Relaxed point defects in MgZnTe2 (I-42d)

Each is one defect in a periodic cell, named by the atoms that it adds and removes. Nearby atoms may have rearranged, and its site needn't be the most stable one. Unless it was free, the lattice is the bulk crystal's, which may come from another functional.

One Te vacancy (Mg12Te23Zn12, charge +2), relaxed in r2SCAN+rVV10:
47
Lattice="3.1441 -9.4324 -6.2108 3.1441 9.4324 -6.2108 9.4324 -3.1441 6.2108" pbc="T T T"
Mg 6.297 -3.171 -9.385
Mg 5.932 3.502 -8.952
Zn 9.755 -0.398 -8.914
Te 4.676 -4.814 -7.8
Te 4.71 1.405 -7.768
Te 7.801 -1.514 -7.716
Zn 6.642 -5.9 -6.586
Mg 9.438 -3.179 -6.16
Mg 3.168 -3.076 -6.234
Zn 6.308 0.043 -6.159
Zn 12.561 -0.016 -6.173
Mg 9.434 3.14 -6.17
Zn 6.275 6.243 -6.172
Te 11.103 -1.558 -4.652
Te 4.836 -1.543 -4.667
Te 4.837 4.667 -4.668
Te 7.731 -4.734 -4.589
Te 13.993 -4.733 -4.624
Te 7.776 1.572 -4.642
Mg 9.485 -6.332 -3.131
Zn 6.276 -3.067 -3.114
Zn 12.517 -3.134 -3.119
Mg 3.132 0.022 -3.148
Mg 9.444 0.009 -3.077
Zn 6.339 3.146 -3.113
Te 10.97 -10.843 -1.589
Te 10.981 -4.603 -1.573
Te 1.639 -1.721 -1.586
Te 7.859 -1.677 -1.554
Te 4.744 1.661 -1.588
Te 11.045 1.695 -1.564
Te 7.88 -7.946 -1.527
Te 4.779 -4.567 -1.524
Te 7.867 4.616 -1.548
Mg 12.198 5.923 -0.4
Zn 9.406 -3.161 -0.026
Mg 6.333 0.024 0
Mg 12.553 -0.034 -0.003
Zn 9.439 3.123 -0.03
Te 10.896 -7.821 1.481
Te 10.874 -1.604 1.52
Te 4.577 -1.535 1.505
Te 8.011 1.561 1.535
Te 7.971 -4.701 1.556
Zn 9.457 -0.041 3.046
Zn 9.43 -6.28 3.068
Mg 6.255 -3.135 3.058

One Te vacancy (Mg12Te23Zn12, charge -2), relaxed in r2SCAN+rVV10:
47
Lattice="3.1441 -9.4324 -6.2108 3.1441 9.4324 -6.2108 9.4324 -3.1441 6.2108" pbc="T T T"
Mg 6.311 -3.065 -9.325
Zn 8.756 0.74 -9.221
Te 4.712 -4.782 -7.856
Te 4.796 1.468 -7.774
Te 7.9 -1.496 -7.694
Mg 3.575 -8.983 -6.218
Zn 5.441 -7.002 -6.244
Zn 6.272 -0.092 -6.198
Mg 3.215 3.15 -6.22
Mg 9.287 -3.3 -6.112
Te 14.247 -4.505 -4.764
Te 7.494 -4.981 -4.733
Te 11.103 -1.643 -4.662
Te 7.763 1.546 -4.653
Te 4.867 4.75 -4.656
Te 4.798 -1.637 -4.644
Mg 3.714 -6.757 -3.188
Mg 9.345 -6.291 -3.131
Zn 6.309 -3.269 -3.13
Zn 12.654 -3.152 -3.108
Mg 3.169 0.009 -3.12
Mg 9.451 -0.031 -3.1
Zn 6.287 3.116 -3.086
Te 11.023 -10.872 -1.623
Te 11.018 -4.633 -1.589
Te 7.841 -1.716 -1.559
Te 4.658 1.72 -1.554
Te 11.048 1.687 -1.566
Te 7.872 4.659 -1.572
Te 7.908 -8.01 -1.494
Te 4.721 -4.648 -1.515
Te 1.595 -1.657 -1.54
Zn 9.507 -9.446 0.044
Mg 12.556 -6.37 -0.022
Mg 6.359 -6.3 0.016
Zn 9.46 -3.157 -0.014
Zn 3.228 -3.063 0.029
Mg 6.22 0.012 -0.037
Zn 9.554 3.292 -0.027
Te 7.975 1.681 1.438
Te 10.895 -1.536 1.53
Te 8.023 -4.715 1.603
Te 4.434 -1.337 1.619
Te 11.108 -8.066 1.668
Mg 6.201 -3.016 3.017
Zn 9.381 0.121 3.047
Zn 9.572 -6.361 3.094

One Te vacancy (Mg12Te23Zn12, charge -3, atomic moments summing to 0.3 μB), relaxed in r2SCAN+rVV10:
47
Lattice="3.1441 -9.4324 -6.2108 3.1441 9.4324 -6.2108 9.4324 -3.1441 6.2108" pbc="T T T"
Mg 6.286 -3.086 -9.322
Te 4.715 -4.797 -7.831
Te 4.779 1.457 -7.765
Te 7.899 -1.5 -7.719
Zn 6.273 -0.098 -6.211
Mg 3.209 3.146 -6.231
Zn 5.57 -7.026 -6.117
Mg 9.317 -3.27 -6.13
Mg 3.522 -8.838 -5.916
Te 14.184 -4.567 -4.757
Te 7.56 -4.929 -4.723
Te 11.133 -1.634 -4.669
Te 7.798 1.541 -4.698
Te 4.867 4.751 -4.681
Te 4.792 -1.616 -4.622
Mg 3.605 -6.894 -3.42
Zn 5.637 -8.64 -3.079
Mg 9.353 -6.298 -3.114
Zn 6.296 -3.276 -3.121
Zn 12.655 -3.168 -3.103
Mg 3.151 0.023 -3.076
Mg 9.469 -0.03 -3.123
Zn 6.319 3.109 -3.137
Te 11.052 -10.9 -1.593
Te 4.669 -4.729 -1.615
Te 11.013 -4.633 -1.571
Te 7.848 -1.71 -1.574
Te 4.713 1.736 -1.585
Te 11.044 1.693 -1.575
Te 7.878 4.645 -1.583
Te 7.949 -8.035 -1.486
Te 1.532 -1.548 -1.446
Mg 6.359 -6.303 -0.056
Zn 3.221 -3.092 -0.06
Mg 12.567 -6.365 -0.01
Zn 9.451 -3.151 -0.009
Mg 6.207 -0.005 -0.049
Zn 9.516 3.243 -0.004
Zn 9.572 -9.42 0.058
Te 10.894 -1.535 1.531
Te 7.946 1.634 1.459
Te 7.982 -4.699 1.579
Te 4.445 -1.403 1.573
Te 11.077 -7.98 1.711
Mg 6.21 -3.004 3.032
Zn 9.562 -6.261 3.131
Zn 9.379 0.099 3.075

One Mg vacancy (Mg11Te24Zn12, charge -2), relaxed in r2SCAN+rVV10:
47
Lattice="3.1441 -9.4324 -6.2108 3.1441 9.4324 -6.2108 9.4324 -3.1441 6.2108" pbc="T T T"
Mg 6.211 -3.084 -9.395
Te 4.731 -4.825 -7.785
Te 7.859 -1.458 -7.795
Te 4.712 1.459 -7.787
Mg 3.152 -3.174 -6.21
Mg 9.441 -3.13 -6.234
Zn 6.28 -0.009 -6.237
Mg 3.146 3.139 -6.212
Zn 6.214 -6.348 -6.144
Te 4.726 -7.996 -4.807
Te 14.142 -4.595 -4.791
Te 7.75 -4.714 -4.676
Te 11.125 -1.574 -4.658
Te 7.745 1.571 -4.661
Te 4.83 4.726 -4.661
Te 4.813 -1.561 -4.64
Zn 6.24 -9.351 -3.196
Mg 3.218 -6.372 -3.203
Zn 12.637 -3.243 -3.177
Mg 9.426 -6.293 -3.101
Zn 6.288 -3.156 -3.104
Mg 9.453 0 -3.103
Zn 6.277 3.155 -3.093
Mg 3.062 -0.067 -3.023
Te 7.853 -7.984 -1.556
Te 4.706 -4.631 -1.573
Te 4.704 1.681 -1.552
Te 7.879 4.603 -1.555
Te 11.011 -4.606 -1.547
Te 7.861 -1.682 -1.541
Te 11.005 1.69 -1.546
Te 11.131 -10.996 -1.419
Te 1.455 -1.59 -1.417
Zn 9.5 -9.492 -0.079
Zn 3.091 -3.097 -0.087
Mg 6.306 -6.276 0.002
Zn 9.442 -3.151 0.034
Mg 6.265 0.003 0.021
Zn 9.493 3.202 0.085
Te 10.894 -7.877 1.558
Te 7.983 -4.724 1.585
Te 4.608 -1.604 1.561
Te 10.892 -1.561 1.577
Te 7.975 1.575 1.557
Zn 9.544 -6.251 3.176
Mg 6.359 -3.065 3.177
Zn 9.335 -0.05 3.184

One Mg vacancy (Mg11Te24Zn12, charge -1, atomic moments summing to 0.6 μB), relaxed in r2SCAN+rVV10:
47
Lattice="3.1441 -9.4324 -6.2108 3.1441 9.4324 -6.2108 9.4324 -3.1441 6.2108" pbc="T T T"
Mg 6.217 -3.056 -9.41
Te 4.749 -4.802 -7.788
Te 7.847 -1.45 -7.79
Te 4.716 1.454 -7.794
Mg 3.153 -3.166 -6.209
Mg 9.423 -3.136 -6.23
Zn 6.266 -0.005 -6.225
Zn 12.616 -0.046 -6.211
Mg 3.154 3.141 -6.227
Zn 6.225 -6.343 -6.147
Te 4.722 -8.004 -4.841
Te 14.143 -4.56 -4.839
Te 7.74 -4.721 -4.665
Te 7.74 1.568 -4.665
Te 4.823 4.724 -4.655
Te 4.816 -1.568 -4.637
Te 11.119 -1.588 -4.65
Zn 6.22 -9.356 -3.177
Mg 3.225 -6.385 -3.194
Zn 12.647 -3.245 -3.167
Mg 9.433 -6.288 -3.094
Zn 6.284 -3.156 -3.096
Mg 9.44 0.001 -3.101
Zn 6.277 3.143 -3.094
Mg 9.478 6.292 -3.052
Mg 3.087 -0.04 -3.04
Te 7.862 -8 -1.56
Te 4.69 -4.62 -1.567
Te 11.02 -4.606 -1.552
Te 11 1.691 -1.55
Te 11.08 -10.952 -1.477
Te 7.861 -1.688 -1.542
Te 4.709 1.685 -1.545
Te 7.862 4.583 -1.54
Te 1.478 -1.603 -1.447
Mg 6.297 -6.283 0.005
Zn 3.099 -3.101 -0.024
Zn 9.448 -3.147 0.021
Mg 6.279 0.002 0.017
Zn 9.497 3.19 0.09
Te 10.904 -7.873 1.571
Te 7.993 -4.733 1.567
Te 4.608 -1.585 1.577
Te 10.901 -1.562 1.564
Te 7.985 1.566 1.575
Zn 9.513 -6.26 3.174
Zn 9.414 -0.029 3.172

One Zn vacancy (Mg12Te24Zn11, charge -2), relaxed in r2SCAN+rVV10:
47
Lattice="3.1441 -9.4324 -6.2108 3.1441 9.4324 -6.2108 9.4324 -3.1441 6.2108" pbc="T T T"
Mg 6.29 -0.001 -12.395
Mg 6.374 -3.089 -9.272
Zn 9.392 -0.1 -9.277
Mg 6.205 3.078 -9.257
Te 4.719 -4.805 -7.764
Te 7.796 -1.373 -7.706
Te 4.766 1.381 -7.69
Mg 9.364 -3.087 -6.298
Mg 3.203 3.097 -6.285
Zn 6.284 -6.294 -6.21
Zn 12.543 0.014 -6.207
Zn 6.298 6.243 -6.213
Mg 3.194 -3.087 -6.139
Mg 9.379 3.076 -6.133
Te 7.746 -4.705 -4.666
Te 11.078 -1.568 -4.68
Te 4.911 -1.517 -4.735
Te 7.658 1.501 -4.74
Te 4.824 4.702 -4.651
Te 4.832 -7.859 -4.641
Te 14.031 -4.7 -4.624
Zn 6.178 -3.12 -3.155
Mg 3.21 -0.086 -3.165
Mg 9.37 0.076 -3.175
Zn 6.386 3.094 -3.161
Mg 9.424 -6.272 -3.105
Zn 12.603 -3.022 -3.064
Zn 12.578 3.131 -3.095
Mg 9.433 6.278 -3.111
Te 7.849 -7.965 -1.571
Te 11.019 -4.604 -1.562
Te 7.864 -1.698 -1.586
Te 4.709 1.69 -1.577
Te 11.006 -10.889 -1.55
Te 4.72 -4.652 -1.549
Te 1.576 -1.683 -1.542
Te 10.995 1.676 -1.542
Te 7.863 4.613 -1.535
Mg 6.299 0.002 -0.05
Zn 9.446 -3.132 -0.018
Zn 9.455 3.17 0.015
Te 10.897 -7.86 1.546
Te 7.982 -4.721 1.543
Te 4.627 -1.574 1.523
Te 7.972 1.569 1.549
Te 10.917 -1.577 1.554
Zn 9.461 -0.001 3.105

One Zn vacancy (Mg12Te24Zn11, charge -1, atomic moments summing to 0.6 μB), relaxed in r2SCAN+rVV10:
47
Lattice="3.1441 -9.4324 -6.2108 3.1441 9.4324 -6.2108 9.4324 -3.1441 6.2108" pbc="T T T"
Mg 6.319 -3.104 -9.288
Zn 9.409 -0.057 -9.3
Mg 6.273 3.096 -9.282
Te 4.712 -4.813 -7.76
Te 7.784 -1.355 -7.743
Te 4.77 1.372 -7.744
Mg 3.154 -9.429 -6.207
Zn 6.303 -6.293 -6.232
Mg 9.363 -3.077 -6.235
Zn 12.554 0.015 -6.21
Mg 3.201 3.089 -6.213
Zn 6.292 6.252 -6.214
Mg 3.187 -3.103 -6.128
Mg 9.392 3.088 -6.129
Te 4.922 -1.506 -4.769
Te 7.65 1.506 -4.763
Te 4.848 -7.856 -4.668
Te 7.729 -4.701 -4.664
Te 14.031 -4.702 -4.657
Te 11.089 -1.544 -4.651
Te 4.841 4.712 -4.634
Mg 3.218 -0.099 -3.164
Mg 9.351 0.089 -3.154
Mg 9.424 -6.275 -3.11
Zn 6.179 -3.104 -3.148
Zn 12.582 -3.096 -3.085
Zn 6.385 3.088 -3.143
Zn 12.577 3.132 -3.089
Mg 9.44 6.28 -3.102
Te 11.006 -10.883 -1.551
Te 7.851 -7.962 -1.566
Te 7.854 -1.694 -1.584
Te 4.719 1.677 -1.586
Te 4.729 -4.632 -1.544
Te 11.006 -4.611 -1.55
Te 1.58 -1.689 -1.548
Te 11.012 1.661 -1.535
Te 7.847 4.625 -1.531
Zn 9.432 -3.129 -0.013
Mg 6.29 0 -0.033
Zn 9.441 3.156 0.013
Te 7.984 -4.721 1.55
Te 4.617 -1.584 1.537
Te 7.973 1.566 1.549
Te 10.891 -7.874 1.566
Te 10.91 -1.594 1.564
Zn 9.458 -0.002 3.106

One interstitial Te atom (Mg12Te25Zn12, charge -2), loosely relaxed in r2SCAN+rVV10:
49
Lattice="3.1441 -9.4324 -6.2108 3.1441 9.4324 -6.2108 9.4324 -3.1441 6.2108" pbc="T T T"
Mg 6.072 -2.955 -9.628
Mg 6.258 3.02 -9.354
Te 7.784 -1.486 -7.964
Te 4.795 -4.769 -7.855
Te 4.911 1.649 -7.352
Mg 9.21 -3.386 -6.591
Zn 12.52 -0.107 -6.299
Zn 6.192 -6.332 -6.214
Zn 6.453 -0.063 -6.218
Mg 9.485 3.092 -6.166
Zn 6.369 6.206 -6.186
Mg 3.216 3.451 -5.975
Te 10.739 -1.682 -5.142
Te 4.742 -8.021 -4.786
Te 7.687 -4.75 -4.69
Te 4.892 -1.596 -4.711
Te 7.841 1.504 -4.612
Te 5.128 4.746 -4.358
Te 13.646 -3.921 -4.035
Mg 9.255 -0.349 -3.271
Zn 6.298 -9.428 -3.179
Mg 3.211 0.025 -3.21
Zn 12.803 2.846 -3.163
Zn 6.236 -3.191 -3.088
Mg 9.428 -6.12 -2.999
Zn 6.445 2.995 -3.008
Mg 9.437 6.19 -3.005
Zn 12.255 -2.085 -2.852
Te 11.561 0.588 -2.31
Te 1.777 -1.771 -1.694
Te 7.861 -7.951 -1.61
Te 4.741 -4.725 -1.571
Te 11.072 -11.057 -1.483
Te 10.942 -4.302 -1.51
Te 4.711 1.652 -1.518
Te 7.751 -1.75 -1.434
Te 7.991 4.416 -1.431
Mg 12.625 -6.141 -0.226
Mg 6.306 0.07 0.091
Te 11.665 2.959 0.144
Mg 12.414 5.784 0.081
Zn 9.347 -3.178 0.2
Zn 9.28 3.66 0.748
Te 11.087 -7.942 1.253
Te 4.695 -1.613 1.588
Te 10.884 -1.487 1.581
Te 8.01 -4.873 1.725
Te 7.923 1.616 1.757
Zn 9.425 -0.04 3.229

One interstitial Te atom (Mg12Te25Zn12, charge -1, atomic moments summing to 0.6 μB), loosely relaxed in r2SCAN+rVV10:
49
Lattice="3.1441 -9.4324 -6.2108 3.1441 9.4324 -6.2108 9.4324 -3.1441 6.2108" pbc="T T T"
Mg 6.211 -3.125 -9.598
Zn 9.411 -0.038 -9.35
Mg 6.272 3.069 -9.385
Te 4.822 -4.837 -7.863
Te 7.811 -1.528 -7.866
Te 4.769 1.616 -7.527
Mg 3.285 -3.04 -6.449
Mg 9.317 -3.255 -6.33
Zn 6.341 -0.051 -6.276
Zn 6.214 -6.356 -6.194
Zn 12.6 -0.068 -6.223
Mg 9.468 3.114 -6.169
Mg 3.199 3.392 -6.055
Te 10.958 -1.625 -4.814
Te 4.75 -8.022 -4.745
Te 7.692 -4.764 -4.656
Te 4.872 -1.579 -4.704
Te 7.743 1.546 -4.684
Te 5.124 4.709 -4.481
Te 13.761 -4.231 -4.065
Mg 9.269 -0.128 -3.223
Mg 3.21 0.068 -3.211
Zn 6.261 -3.169 -3.102
Mg 9.343 -6.233 -2.979
Zn 6.428 3.051 -2.988
Mg 9.43 6.228 -3.005
Zn 12.276 -2.618 -2.747
Te 11.533 1.048 -2.372
Te 1.774 -1.695 -1.664
Te 4.749 -4.698 -1.591
Te 11.063 -11.042 -1.462
Te 7.825 -8.033 -1.526
Te 10.882 -4.473 -1.452
Te 7.789 -1.69 -1.503
Te 4.725 1.667 -1.522
Te 7.931 4.513 -1.416
Zn 3.248 -3.197 -0.018
Zn 9.325 -3.105 0.139
Mg 6.279 0.031 0.064
Te 11.551 2.87 0.066
Mg 12.434 5.834 0.054
Zn 9.169 3.525 0.67
Te 11.139 -7.878 1.258
Te 10.877 -1.482 1.539
Te 4.668 -1.615 1.589
Te 7.976 -4.764 1.651
Te 7.863 1.554 1.77
Zn 9.741 -6.33 2.896
Zn 9.421 -0.056 3.218

One interstitial Te atom (Mg12Te25Zn12, charge -3, atomic moments summing to 0.5 μB), loosely relaxed in r2SCAN+rVV10:
49
Lattice="3.1441 -9.4324 -6.2108 3.1441 9.4324 -6.2108 9.4324 -3.1441 6.2108" pbc="T T T"
Mg 6.022 -2.936 -9.68
Mg 6.202 3.012 -9.323
Te 7.758 -1.494 -8.002
Te 4.786 -4.756 -7.875
Te 4.955 1.597 -7.319
Mg 9.201 -3.377 -6.644
Zn 12.56 -0.058 -6.251
Zn 6.192 -6.317 -6.232
Zn 6.525 -0.056 -6.19
Mg 9.497 3.125 -6.153
Mg 3.249 3.434 -6.005
Te 10.768 -1.706 -5.253
Te 4.747 -7.974 -4.76
Te 7.696 -4.742 -4.709
Te 4.911 -1.608 -4.723
Te 7.922 1.479 -4.571
Te 5.134 4.768 -4.397
Te 13.617 -3.913 -4.021
Mg 9.314 -0.486 -3.313
Zn 6.29 -9.423 -3.176
Mg 3.258 0.058 -3.23
Zn 6.208 -3.22 -3.088
Zn 6.477 3.016 -3.06
Mg 9.4 -6.178 -3.029
Mg 9.452 6.239 -3.009
Zn 12.654 2.888 -2.925
Zn 12.081 -2.215 -2.707
Te 11.58 0.399 -2.307
Te 1.85 -1.645 -1.651
Te 7.847 -7.954 -1.598
Te 4.718 -4.735 -1.562
Te 11.089 -11.018 -1.473
Te 10.883 -4.444 -1.464
Te 7.729 -1.758 -1.469
Te 4.744 1.697 -1.542
Te 8 4.437 -1.466
Mg 12.596 -6.216 -0.155
Zn 3.243 -3.166 0.009
Mg 6.328 0.088 0.049
Te 11.679 2.997 0.04
Mg 12.428 5.825 0.097
Zn 9.309 -3.173 0.179
Zn 9.298 3.692 0.718
Te 11.043 -7.906 1.365
Te 4.72 -1.567 1.587
Te 10.896 -1.497 1.552
Te 7.986 -4.815 1.727
Te 7.949 1.619 1.717
Zn 9.444 -0.051 3.201

One interstitial Mg atom (Mg13Te24Zn12, charge +1, atomic moments summing to 0.4 μB), relaxed in r2SCAN+rVV10:
49
Lattice="3.1441 -9.4324 -6.2108 3.1441 9.4324 -6.2108 9.4324 -3.1441 6.2108" pbc="T T T"
Mg 6.291 -0.005 -12.406
Mg 6.273 -3.141 -9.305
Te 7.839 -1.437 -7.775
Te 4.721 1.468 -7.79
Te 4.728 -4.822 -7.741
Zn 6.237 -6.274 -6.185
Mg 9.441 -6.278 -6.171
Mg 3.143 -3.148 -6.199
Mg 9.448 -3.028 -6.214
Zn 6.269 0.029 -6.23
Zn 6.276 6.27 -6.194
Te 4.82 -1.544 -4.684
Te 7.765 1.556 -4.679
Te 4.786 4.724 -4.665
Te 4.837 -7.858 -4.646
Te 14.029 -4.714 -4.647
Te 7.725 -4.645 -4.608
Te 11.138 -1.551 -4.637
Mg 3.054 -0.102 -3.195
Zn 6.284 3.142 -3.234
Zn 6.285 -9.406 -3.081
Mg 3.147 -6.275 -3.11
Zn 12.578 -3.145 -3.102
Mg 9.425 -0.008 -3.097
Zn 12.587 3.134 -3.086
Mg 9.446 -6.286 -3.047
Zn 6.168 -3.07 -3.049
Te 11.03 -4.607 -1.556
Te 7.871 -1.709 -1.555
Te 4.68 1.641 -1.62
Te 10.998 1.676 -1.554
Te 7.906 4.659 -1.643
Te 11.007 -10.893 -1.51
Te 7.865 -7.97 -1.538
Te 4.696 -4.609 -1.517
Te 1.562 -1.698 -1.523
Zn 9.439 -9.41 0.022
Mg 6.297 -6.278 0.002
Zn 9.454 -3.174 -0.008
Mg 6.277 -0.111 -0.001
Mg 12.58 -0.02 -0.022
Zn 9.49 3.139 0.011
Te 8.009 -4.735 1.545
Te 10.913 -1.596 1.526
Te 10.895 -7.848 1.564
Te 4.561 -1.569 1.573
Te 8.009 1.5 1.597
Mg 6.397 -3.052 2.998
Zn 9.532 -0.107 3.175

Mg in place of one Te atom (Mg13Te23Zn12, charge +4), relaxed in r2SCAN+rVV10:
48
Lattice="3.1441 -9.4324 -6.2108 3.1441 9.4324 -6.2108 9.4324 -3.1441 6.2108" pbc="T T T"
Mg 6.229 -3.139 -9.409
Mg 5.832 3.551 -9.004
Zn 9.641 -0.493 -8.803
Te 4.567 -4.773 -7.846
Te 4.71 1.444 -7.762
Te 7.718 -1.592 -7.623
Zn 6.523 -5.871 -6.718
Zn 12.484 -0.051 -6.208
Mg 9.315 3.168 -6.182
Zn 6.109 6.27 -6.224
Mg 9.364 -3.265 -6.104
Mg 3.155 -3.12 -6.115
Zn 6.252 0.056 -6.143
Mg 7.968 -7.877 -4.671
Te 11.033 -1.579 -4.687
Te 7.611 -4.927 -4.555
Te 13.88 -4.744 -4.61
Te 4.816 -1.534 -4.617
Te 7.717 1.57 -4.626
Te 4.78 4.689 -4.642
Zn 6.156 -3.12 -3.079
Zn 12.53 -3.041 -3.125
Mg 3.029 -0.007 -3.138
Mg 9.447 0.038 -3.121
Zn 6.312 3.181 -3.13
Zn 12.414 3.152 -3.131
Mg 9.662 -6.133 -2.891
Te 7.989 -1.859 -1.709
Te 10.862 -10.841 -1.623
Te 7.793 -7.9 -1.625
Te 1.492 -1.707 -1.606
Te 7.791 4.656 -1.571
Te 4.657 -4.537 -1.498
Te 4.718 1.604 -1.527
Te 10.941 1.698 -1.508
Te 11.125 -4.486 -1.416
Mg 12.052 5.915 -0.402
Mg 6.515 -0.21 -0.237
Mg 12.521 -0.019 -0.005
Zn 9.334 3.172 -0.049
Zn 9.407 -3.179 0.084
Te 4.446 -1.388 1.434
Te 10.725 -7.796 1.456
Te 7.854 -4.683 1.543
Te 7.804 1.568 1.515
Te 10.823 -1.537 1.558
Mg 6.148 -3.083 3.012
Zn 9.336 -0.045 3.058

Mg in place of one Te atom (Mg13Te23Zn12, charge -2), relaxed in r2SCAN+rVV10:
48
Lattice="3.1441 -9.4324 -6.2108 3.1441 9.4324 -6.2108 9.4324 -3.1441 6.2108" pbc="T T T"
Mg 6.173 0.227 -12.096
Mg 6.271 -3.182 -9.375
Zn 8.311 0.922 -8.368
Te 4.794 1.454 -7.861
Te 4.735 -4.826 -7.756
Te 7.786 -1.622 -7.657
Mg 3.201 3.126 -6.319
Mg 3.163 -3.163 -6.193
Mg 9.541 -3.14 -6.176
Zn 6.181 -0.084 -6.206
Zn 6.073 -6.364 -5.876
Mg 5.664 -8.645 -4.761
Te 7.797 1.548 -4.786
Te 4.854 4.74 -4.77
Te 13.933 -4.807 -4.684
Te 11.237 -1.554 -4.668
Te 7.836 -4.621 -4.635
Te 4.755 -1.551 -4.563
Mg 3.641 -6.855 -3.582
Mg 9.468 -0.009 -3.187
Zn 6.301 3.108 -3.236
Mg 9.373 -6.29 -3.069
Zn 12.59 -3.198 -3.067
Zn 6.323 -3.14 -3.082
Mg 3.114 0.087 -3.026
Te 4.665 -4.668 -1.719
Te 7.863 4.617 -1.658
Te 11.01 -10.907 -1.622
Te 7.884 -1.628 -1.555
Te 11.011 1.694 -1.61
Te 4.719 1.825 -1.582
Te 7.926 -8.072 -1.527
Te 10.988 -4.619 -1.509
Te 1.44 -1.536 -1.493
Mg 6.33 -6.259 -0.152
Zn 3.153 -3.106 -0.197
Mg 6.215 0.041 -0.084
Zn 9.358 3.105 -0.06
Zn 9.602 -9.348 0.017
Zn 9.43 -3.118 0.013
Te 4.423 -1.441 1.447
Te 7.943 -4.694 1.529
Te 10.915 -1.516 1.514
Te 7.901 1.564 1.536
Te 11.096 -7.959 1.668
Mg 6.203 -3.025 3.003
Zn 9.515 -6.264 3.08
Zn 9.441 0.046 3.098

Mg in place of one Te atom (Mg13Te23Zn12, charge -4), loosely relaxed in r2SCAN+rVV10:
48
Lattice="3.1441 -9.4324 -6.2108 3.1441 9.4324 -6.2108 9.4324 -3.1441 6.2108" pbc="T T T"
Mg 6.264 2.913 -9.515
Mg 6.264 -3.062 -9.326
Te 4.86 -4.921 -7.886
Te 7.906 -1.436 -7.817
Te 4.626 1.443 -7.661
Zn 6.287 -0.116 -6.262
Mg 3.284 -3.464 -6.18
Mg 9.359 -3.119 -6.174
Mg 3.116 3.166 -6.144
Mg 3.42 -8.753 -5.551
Zn 5.004 -6.465 -5.161
Te 7.777 -4.841 -4.752
Te 14.086 -4.613 -4.74
Te 4.845 -1.694 -4.663
Te 11.204 -1.601 -4.692
Te 7.807 1.533 -4.724
Te 4.867 4.76 -4.678
Zn 5.09 -8.291 -3.36
Zn 6.348 -3.341 -3.176
Mg 9.54 -0.01 -3.173
Zn 6.382 3.158 -3.177
Mg 9.359 -6.341 -3.072
Zn 12.589 -3.22 -3.07
Mg 3.168 -0.104 -3.103
Te 7.814 -8.126 -1.656
Te 8.042 -1.84 -1.688
Te 4.904 1.524 -1.666
Te 4.63 -4.658 -1.618
Te 7.878 4.66 -1.582
Te 11.103 -10.934 -1.519
Te 11.106 -4.796 -1.508
Te 10.99 1.72 -1.521
Te 1.464 -1.491 -1.397
Mg 6.311 -6.368 -0.2
Mg 6.494 -0.181 -0.162
Zn 9.509 -9.333 -0.074
Zn 3.196 -3.077 -0.111
Zn 9.536 -3.28 -0.018
Zn 9.413 3.2 0.068
Mg 3.307 0.82 0.628
Te 4.709 -1.561 1.441
Te 7.91 -4.738 1.492
Te 7.932 1.53 1.51
Te 10.887 -1.63 1.562
Te 10.816 -7.802 1.677
Mg 6.35 -3.063 3.092
Zn 9.419 0.026 3.126
Zn 9.456 -6.146 3.172

Mg in place of one Te atom (Mg13Te23Zn12, charge +3, atomic moments summing to 0.3 μB), relaxed in r2SCAN+rVV10:
48
Lattice="3.1441 -9.4324 -6.2108 3.1441 9.4324 -6.2108 9.4324 -3.1441 6.2108" pbc="T T T"
Mg 6.271 -3.166 -9.337
Mg 5.998 3.421 -9.03
Zn 9.68 -0.302 -8.915
Te 4.664 -4.84 -7.792
Te 4.711 1.411 -7.764
Te 7.787 -1.494 -7.716
Zn 6.521 -5.974 -6.475
Zn 6.292 0.047 -6.163
Zn 12.524 0.026 -6.151
Zn 6.26 6.204 -6.177
Mg 9.394 -3.144 -6.131
Mg 9.395 3.16 -6.145
Te 4.843 -1.576 -4.693
Te 7.71 -4.749 -4.582
Te 13.978 -4.729 -4.584
Te 11.101 -1.552 -4.642
Te 7.76 1.556 -4.613
Te 4.808 4.684 -4.642
Mg 3.132 -0.002 -3.258
Zn 12.471 3.129 -3.185
Zn 6.415 3.24 -3.175
Mg 9.472 -6.313 -3.11
Zn 6.266 -3.083 -3.114
Zn 12.503 -3.126 -3.092
Mg 9.474 0.024 -3.056
Mg 9.448 6.266 -3.01
Te 10.958 -10.794 -1.553
Te 10.976 -4.603 -1.556
Te 7.882 -1.703 -1.585
Te 4.723 1.626 -1.569
Te 7.852 -7.906 -1.512
Te 4.75 -4.559 -1.527
Te 1.606 -1.631 -1.518
Te 11.038 1.729 -1.518
Te 7.831 4.624 -1.488
Mg 12.237 6.125 -0.174
Mg 12.586 -6.238 -0.037
Zn 9.415 -3.159 -0.027
Mg 6.444 -0.001 -0.016
Mg 12.566 -0.031 -0.013
Zn 9.435 3.146 0.016
Mg 2.88 0.351 0.251
Te 10.885 -7.794 1.515
Te 10.86 -1.58 1.509
Te 4.605 -1.543 1.535
Te 7.937 -4.656 1.563
Te 8.004 1.577 1.563
Zn 9.445 -0.039 3.054
